Relaxed structures: P-3m1 HfTe2(0001) on I4/mmm Ca4As2O(101)

8 cells of HfTe2(0001) on 3 of Ca4As2O(101), with [14-50] along [1-3-1]; the film is strained by +1.0% and −1.0% in the plane and +0.1% along its normal. The learned potential PET-MAD placed the film on the substrate, for up to three pairs of terminations. DFT then relaxed up to 6 Å on each side of the interface, with the rest of the substrate held and the rest of the film rigid, and the same atoms of each slab alone.

The interface (36 As, 72 Ca, 16 Hf, 18 O and 32 Te atoms), relaxed in r2SCAN+rVV10:
174
Lattice="-6.7955 -8.0062 0 6.7955 -8.0062 0 0 0 51.2" pbc="T T F"
Ca -2.271 -8.428 6.716
Ca 2.259 -8.428 6.716
Ca -0.006 -0.422 6.716
O -4.537 -7.863 6.839
O -0.007 -7.863 6.839
O 4.524 -7.863 6.839
Ca -4.537 -5.882 7.915
Ca -0.007 -5.882 7.915
Ca 4.523 -5.882 7.915
As -2.266 -10.974 8.395
As 2.264 -10.974 8.395
As -0.001 -2.968 8.395
Ca -4.532 -9.112 8.805
Ca -0.002 -9.112 8.805
Ca 4.528 -9.112 8.805
As -0.005 -14.944 9.523
As -2.27 -6.938 9.523
As 2.26 -6.938 9.523
Ca 0.002 -12.069 10.37
Ca -2.264 -4.063 10.37
Ca 2.267 -4.063 10.37
O -4.53 -9.555 11.068
Ca -2.265 -9.566 11.07
O 0 -9.555 11.068
Ca 2.265 -9.566 11.07
O 4.53 -9.555 11.068
Ca 0 -1.56 11.07
Ca -4.53 -7.079 11.8
Ca 0 -7.079 11.8
Ca 4.53 -7.079 11.8
As -2.265 -12.261 12.633
As 2.265 -12.261 12.633
As 0 -4.255 12.633
Ca -4.53 -10.244 13.228
Ca 0 -10.244 13.228
Ca 4.53 -10.244 13.228
As -2.265 -8.228 13.823
As 2.265 -8.228 13.823
As 0 -0.222 13.823
Ca 0 -13.41 14.656
Ca -2.265 -5.403 14.656
Ca 2.265 -5.403 14.656
Ca -2.265 -10.885 15.401
O 0 -10.885 15.401
Ca 2.265 -10.885 15.401
O -2.265 -2.879 15.401
Ca 0 -2.879 15.401
O 2.265 -2.879 15.401
Ca -4.53 -8.361 16.145
Ca 0 -8.361 16.145
Ca 4.53 -8.361 16.145
As -4.53 -5.537 16.978
As 0 -5.537 16.978
As 4.53 -5.537 16.978
Ca 0 -11.526 17.573
Ca -2.265 -3.52 17.573
Ca 2.265 -3.52 17.573
As -2.265 -9.51 18.168
As 2.265 -9.51 18.168
As 0 -1.503 18.168
Ca 0 -14.691 19.001
Ca -2.265 -6.685 19.001
Ca 2.265 -6.685 19.001
Ca -2.265 -12.167 19.746
O 0 -12.167 19.746
Ca 2.265 -12.167 19.746
O -2.265 -4.161 19.746
Ca 0 -4.161 19.746
O 2.265 -4.161 19.746
Ca -4.53 -9.643 20.49
Ca 0 -9.643 20.49
Ca 4.53 -9.643 20.49
As -4.53 -6.818 21.324
As 0 -6.818 21.324
As 4.53 -6.818 21.324
Ca 0 -12.808 21.919
Ca -2.265 -4.802 21.919
Ca 2.265 -4.802 21.919
As -2.265 -10.791 22.513
As 2.265 -10.791 22.513
As 0 -2.785 22.513
Ca 0 -15.973 23.346
Ca -2.265 -7.967 23.346
Ca 2.265 -7.967 23.346
O 0 -13.449 24.091
Ca -4.53 -5.443 24.091
O -2.265 -5.443 24.091
Ca 0 -5.443 24.091
O 2.265 -5.443 24.091
Ca 4.53 -5.443 24.091
Ca 0 -10.925 24.836
Ca -2.265 -2.918 24.836
Ca 2.265 -2.918 24.836
As -4.53 -8.1 25.669
As 0 -8.1 25.669
As 4.53 -8.1 25.669
Ca 0 -14.09 26.264
Ca -2.265 -6.084 26.264
Ca 2.265 -6.084 26.264
As -2.265 -12.032 26.82
As 2.271 -12.027 26.797
As -0.005 -4.02 26.797
Ca -2.265 -9.148 27.718
Ca 2.269 -9.158 27.782
Ca -0.001 -1.151 27.779
O -2.265 -6.775 28.448
Ca -4.524 -6.74 28.431
Ca -0.004 -6.745 28.425
Ca 4.529 -6.747 28.447
O 0.004 -14.757 28.461
O 2.262 -6.756 28.458
Ca 0.047 -12.148 29.007
Ca -2.261 -4.085 29.03
Ca 2.217 -4.144 29.008
As -4.57 -9.288 30.008
As 0.038 -9.292 30.005
As 4.534 -9.269 30.092
Ca 0.025 -15.076 30.816
As -2.269 -13.178 30.845
As 2.276 -13.116 30.809
Ca 2.236 -7.064 30.822
Ca -2.262 -7.014 30.81
As -0.006 -5.122 30.802
Ca -2.266 -10.475 31.296
Ca 2.272 -10.482 31.687
Ca 0 -2.486 31.694
Te 1.135 -12.461 34.147
Te 4.543 -10.441 34.147
Te -5.649 -8.411 34.123
Te 1.15 -8.404 34.117
Te -2.235 -6.422 34.137
Te 4.556 -6.375 34.105
Te 1.161 -4.442 34.145
Te -2.244 -10.418 34.304
Hf 2.235 -10.455 35.901
Hf -4.6 -10.442 35.949
Hf 5.613 -8.371 35.89
Hf -4.512 -6.405 35.916
Hf 2.345 -6.397 35.894
Hf -1.09 -4.453 35.917
Hf -1.1 -12.477 35.963
Hf -1.108 -8.373 35.966
Te -3.42 -8.425 37.646
Te 3.368 -8.446 37.641
Te -3.388 -4.42 37.635
Te -0.068 -2.392 37.646
Te 0.018 -14.463 37.663
Te -0.005 -10.408 37.667
Te 0.045 -6.409 37.662
Te 3.401 -4.406 37.668
Te 1.12 -12.444 40.922
Te -2.278 -10.442 40.922
Te 4.518 -10.442 40.922
Te -5.676 -8.441 40.922
Te 1.12 -8.441 40.922
Te -2.278 -6.439 40.922
Te 4.518 -6.439 40.922
Te 1.12 -4.437 40.922
Hf -1.154 -12.448 42.67
Hf -4.552 -10.447 42.67
Hf 2.244 -10.447 42.67
Hf -1.154 -8.445 42.67
Hf 5.641 -8.445 42.67
Hf -4.552 -6.444 42.67
Hf 2.244 -6.444 42.67
Hf -1.154 -4.442 42.67
Te -0.039 -14.445 44.423
Te -0.039 -10.442 44.423
Te -3.436 -8.441 44.423
Te 3.359 -8.441 44.423
Te -0.039 -6.439 44.423
Te -3.436 -4.438 44.423
Te 3.359 -4.438 44.423
Te -0.039 -2.436 44.423

The strained slab of P-3m1 HfTe2(0001) alone (16 Hf and 32 Te atoms), relaxed in r2SCAN+rVV10:
48
Lattice="-6.7955 -8.0062 0 6.7955 -8.0062 0 0 0 24" pbc="T T F"
Te 1.154 -12.453 6.845
Te -2.245 -10.451 6.844
Te 4.551 -10.45 6.845
Te -5.644 -8.45 6.843
Te 1.154 -8.448 6.844
Te -2.244 -6.448 6.845
Te 4.551 -6.447 6.844
Te 1.153 -4.446 6.845
Hf -1.123 -12.458 8.598
Hf -4.521 -10.455 8.598
Hf 2.276 -10.456 8.598
Hf -1.122 -8.457 8.597
Hf 5.672 -8.454 8.599
Hf -4.52 -6.453 8.596
Hf 2.275 -6.451 8.598
Hf -1.122 -4.452 8.598
Te -0.003 -14.451 10.345
Te -0.002 -10.447 10.345
Te -3.399 -8.447 10.345
Te 3.395 -8.445 10.345
Te -0.002 -6.444 10.345
Te -3.4 -4.444 10.344
Te 3.396 -4.441 10.345
Te -0.003 -2.441 10.345
Te 1.114 -12.452 13.655
Te -2.284 -10.451 13.655
Te 4.512 -10.451 13.655
Te -5.682 -8.449 13.655
Te 1.114 -8.449 13.655
Te -2.284 -6.448 13.655
Te 4.512 -6.448 13.655
Te 1.114 -4.446 13.655
Hf -1.16 -12.457 15.403
Hf -4.558 -10.455 15.403
Hf 2.238 -10.455 15.403
Hf -1.16 -8.454 15.403
Hf 5.636 -8.454 15.403
Hf -4.558 -6.452 15.403
Hf 2.238 -6.452 15.403
Hf -1.16 -4.451 15.403
Te -0.045 -14.454 17.157
Te -0.045 -10.451 17.157
Te -3.442 -8.449 17.157
Te 3.353 -8.449 17.157
Te -0.045 -6.448 17.157
Te -3.442 -4.446 17.157
Te 3.353 -4.446 17.157
Te -0.045 -2.445 17.157

The interface (36 As, 72 Ca, 16 Hf, 18 O and 32 Te atoms), relaxed in r2SCAN+rVV10:
174
Lattice="-6.7955 -8.0062 0 6.7955 -8.0062 0 0 0 51.2" pbc="T T F"
Ca -4.545 -5.759 6.693
Ca -0.015 -5.759 6.693
Ca 4.516 -5.759 6.693
As -2.263 -11.122 7.244
As 2.267 -11.122 7.244
As 0.002 -3.116 7.244
Ca -4.53 -9.287 7.364
Ca 0.001 -9.287 7.364
Ca 4.531 -9.287 7.364
As -0.011 -15.045 8.035
As -2.276 -7.039 8.035
As 2.254 -7.039 8.035
Ca -0.001 -12.177 9.116
Ca -2.266 -4.171 9.116
Ca 2.264 -4.171 9.116
O -4.531 -9.562 9.679
Ca -2.265 -9.626 9.708
O -0.001 -9.562 9.679
Ca 2.265 -9.626 9.708
O 4.529 -9.562 9.679
Ca 0 -1.62 9.708
Ca -4.53 -7.178 10.421
Ca 0.001 -7.179 10.421
Ca 4.531 -7.179 10.421
As -2.266 -12.311 11.336
As 2.265 -12.311 11.336
As -0.001 -4.305 11.336
Ca -4.53 -10.244 11.872
Ca 0 -10.244 11.872
Ca 4.53 -10.244 11.872
As -2.265 -8.228 12.467
As 2.265 -8.228 12.467
As 0 -0.222 12.467
Ca 0 -13.41 13.3
Ca -2.265 -5.403 13.3
Ca 2.265 -5.403 13.3
Ca -2.265 -10.885 14.044
O 0 -10.885 14.044
Ca 2.265 -10.885 14.044
O -2.265 -2.879 14.044
Ca 0 -2.879 14.044
O 2.265 -2.879 14.044
Ca -4.53 -8.361 14.789
Ca 0 -8.361 14.789
Ca 4.53 -8.361 14.789
As -4.53 -5.537 15.622
As 0 -5.537 15.622
As 4.53 -5.537 15.622
Ca 0 -11.526 16.217
Ca -2.265 -3.52 16.217
Ca 2.265 -3.52 16.217
As -2.265 -9.51 16.812
As 2.265 -9.51 16.812
As 0 -1.503 16.812
Ca 0 -14.691 17.645
Ca -2.265 -6.685 17.645
Ca 2.265 -6.685 17.645
Ca -2.265 -12.167 18.39
O 0 -12.167 18.39
Ca 2.265 -12.167 18.39
O -2.265 -4.161 18.39
Ca 0 -4.161 18.39
O 2.265 -4.161 18.39
Ca -4.53 -9.643 19.134
Ca 0 -9.643 19.134
Ca 4.53 -9.643 19.134
As -4.53 -6.818 19.967
As 0 -6.818 19.967
As 4.53 -6.818 19.967
Ca 0 -12.808 20.562
Ca -2.265 -4.802 20.562
Ca 2.265 -4.802 20.562
As -2.265 -10.791 21.157
As 2.265 -10.791 21.157
As 0 -2.785 21.157
Ca 0 -15.973 21.99
Ca -2.265 -7.967 21.99
Ca 2.265 -7.967 21.99
O 0 -13.449 22.735
Ca -4.53 -5.443 22.735
O -2.265 -5.443 22.735
Ca 0 -5.443 22.735
O 2.265 -5.443 22.735
Ca 4.53 -5.443 22.735
Ca 0 -10.925 23.479
Ca -2.265 -2.918 23.479
Ca 2.265 -2.918 23.479
As -4.53 -8.1 24.313
As 0 -8.1 24.313
As 4.53 -8.1 24.313
Ca 0 -14.09 24.907
Ca -2.265 -6.084 24.907
Ca 2.265 -6.084 24.907
As -2.265 -12.073 25.502
As 2.265 -12.073 25.502
As 0 -4.067 25.502
Ca -2.265 -9.249 26.336
Ca 2.265 -9.249 26.336
Ca 0 -1.242 26.336
O 0.007 -14.804 27.046
O 2.261 -6.798 27.043
Ca -4.52 -6.764 27.083
O -2.264 -6.794 27.054
Ca -0.008 -6.764 27.082
Ca 4.533 -6.776 27.095
Ca -0.001 -12.233 27.775
Ca -2.262 -4.235 27.803
Ca 2.27 -4.225 27.775
As -4.521 -9.397 28.604
As -0.003 -9.397 28.606
As 4.535 -9.398 28.619
Ca 0.065 -15.242 29.332
Ca 2.209 -7.233 29.322
Ca -2.262 -7.27 29.361
As -2.264 -13.32 29.676
As 2.287 -13.316 29.722
As -0.014 -5.312 29.726
Ca -2.261 -10.447 30.362
Ca 2.242 -10.417 30.36
Ca 0.033 -2.41 30.375
O 2.259 -8.38 31.222
O 0.02 -0.374 31.234
O -2.266 -8.437 31.252
Ca 4.529 -7.844 31.366
Ca -4.538 -7.832 31.679
Ca 0.034 -7.823 31.674
Te 1.328 -13.799 34.204
Te -2.039 -11.808 34.187
Te 1.334 -9.817 34.216
Te 1.352 -5.821 34.206
Te -2.038 -3.801 34.187
Te 1.341 -1.839 34.21
Te -2.063 -7.789 34.282
Te 4.75 -7.813 34.376
Hf -0.916 -13.771 36.017
Hf 2.485 -11.814 35.967
Hf -0.95 -9.823 35.998
Hf -4.342 -7.803 35.989
Hf 2.416 -7.811 36.03
Hf -0.928 -5.785 35.997
Hf 2.496 -3.829 35.97
Hf -0.921 -1.853 36.025
Te 0.214 -11.798 37.734
Te -3.222 -9.818 37.719
Te 3.582 -9.823 37.726
Te -6.601 -7.812 37.727
Te 0.161 -7.81 37.746
Te -3.214 -5.8 37.721
Te 3.592 -5.809 37.731
Te 0.225 -3.82 37.738
Te 1.321 -13.815 41.001
Te -2.077 -11.813 41.001
Te 1.321 -9.812 41.001
Te -2.077 -7.81 41.001
Te 4.718 -7.81 41.001
Te 1.321 -5.809 41.001
Te -2.077 -3.807 41.001
Te 1.32 -1.805 41.001
Hf -0.953 -13.819 42.749
Hf 2.445 -11.818 42.749
Hf -0.953 -9.816 42.749
Hf -4.351 -7.815 42.749
Hf 2.445 -7.815 42.749
Hf -0.953 -5.813 42.749
Hf 2.445 -3.812 42.749
Hf -0.953 -1.81 42.749
Te 0.162 -15.816 44.503
Te 0.162 -11.813 44.503
Te -3.236 -9.812 44.503
Te 3.56 -9.812 44.503
Te 0.162 -7.81 44.503
Te -3.236 -5.809 44.503
Te 3.56 -5.809 44.503
Te 0.162 -3.807 44.503
